Relaxed structures: Pm-3m FeRh(110) on P42/mnm CrO2(100)

1 cell of FeRh(110) on 1 of CrO2(100), with [001] along [001]; the film is strained by +4.4% and −2.4% in the plane and −1.1% along its normal. The learned potential PET-MAD placed the film on the substrate, for up to three pairs of terminations. DFT then relaxed up to 6 Å on each side of the interface, with the rest of the substrate held and the rest of the film rigid, and the same atoms of each slab alone.

The interface (6 Cr, 6 Fe, 12 O and 6 Rh atoms), relaxed in r2SCAN+rVV10:
30
Lattice="2.9141 0 0 0 4.4063 0 0 0 38.4" pbc="T T F"
O 0 1.333 6.721
Cr 1.457 2.203 7.591
O 0 3.073 8.461
O 1.457 0.87 8.924
Cr 0 0 9.794
O 1.457 3.537 10.664
O 0 1.333 11.127
Cr 1.457 2.203 11.997
O 0 3.073 12.867
O 1.457 0.87 13.331
Cr 0 4.398 14.179
O 1.457 3.529 15.052
O 0 1.319 15.561
Cr 1.457 2.214 16.365
O 0 3.094 17.267
O 1.457 0.94 17.84
Cr 0 4.367 18.502
O 1.457 3.65 19.635
Fe 1.453 4.08 21.402
Rh 2.91 1.815 21.654
Fe 1.453 1.922 23.613
Rh 2.91 4.127 23.618
Rh 2.91 1.93 25.733
Fe 1.453 4.128 25.707
Fe 1.453 1.928 27.823
Rh 2.91 4.131 27.823
Rh 2.91 1.928 29.91
Fe 1.453 4.131 29.91
Fe 1.453 1.928 31.996
Rh 2.91 4.131 31.996

The slab of P42/mnm CrO2(100) alone (6 Cr and 12 O atoms), relaxed in r2SCAN+rVV10:
18
Lattice="2.9141 0 0 0 4.4063 0 0 0 25.92" pbc="T T F"
O 0 1.333 6.582
Cr 1.457 2.203 7.452
O 0 3.073 8.322
O 1.457 0.87 8.786
Cr 0 0 9.655
O 1.457 3.537 10.525
O 0 1.333 10.989
Cr 1.457 2.203 11.858
O 0 3.073 12.728
O 1.457 0.87 13.192
Cr 2.912 4.396 14.043
O 1.457 3.528 14.909
O 0.001 1.319 15.426
Cr 1.457 2.202 16.237
O 0 3.141 17.102
O 1.46 1.018 17.697
Cr 2.913 4.321 18.408
O 1.457 3.79 19.338

The strained slab of Pm-3m FeRh(110) alone (6 Fe and 6 Rh atoms), relaxed in r2SCAN+rVV10:
12
Lattice="2.9141 0 0 0 4.4063 0 0 0 24" pbc="T T F"
Fe 1.443 3.827 6.698
Rh 2.9 1.626 6.85
Fe 1.443 1.621 8.823
Rh 2.9 3.824 8.833
Rh 2.9 1.62 10.945
Fe 1.443 3.823 10.94
Fe 1.443 1.621 13.043
Rh 2.9 3.824 13.043
Rh 2.9 1.621 15.13
Fe 1.443 3.824 15.13
Fe 1.443 1.621 17.216
Rh 2.9 3.824 17.216
